Relaxed crystal structures

LaPd6Sn4 (P-6m2), relaxed in r2SCAN:
{"group": "P-6m2", "cell": {"a": 7.632, "c": 4.26}, "sites": [["La", "1a", 0, 0, 0], ["Pd", "3j", 0.5375, 0.4625, 0], ["Pd", "3k", 0.2038, 0.7962, 0.5], ["Sn", "1c", "1/3", "2/3", 0], ["Sn", "3k", 0.8058, 0.1942, 0.5]]}

La5Pd5Cu2 (C2/m), relaxed in r2SCAN:
{"group": "C2/m", "cell": {"a": 15.457, "b": 4.104, "c": 11.417, "beta": 128.82}, "sites": [["La", "2a", 0, 0, 0], ["La", "4i", 0.1019, 0, 0.4181], ["La", "4i", 0.1986, 0, 0.8231], ["Pd", "2d", 0, 0.5, 0.5], ["Pd", "4i", 0.2648, 0, 0.3314], ["Pd", "4i", 0.4308, 0, 0.1413], ["Cu", "4i", 0.3588, 0, 0.7417]]}

NdPd4As2 (P42/mnm), relaxed in r2SCAN:
{"group": "P4_2/mnm", "cell": {"a": 7.768, "c": 4.06}, "sites": [["Nd", "2a", 0, 0, 0], ["Pd", "8i", 0.1587, 0.5897, 0], ["As", "4f", 0.2804, 0.2804, 0]]}
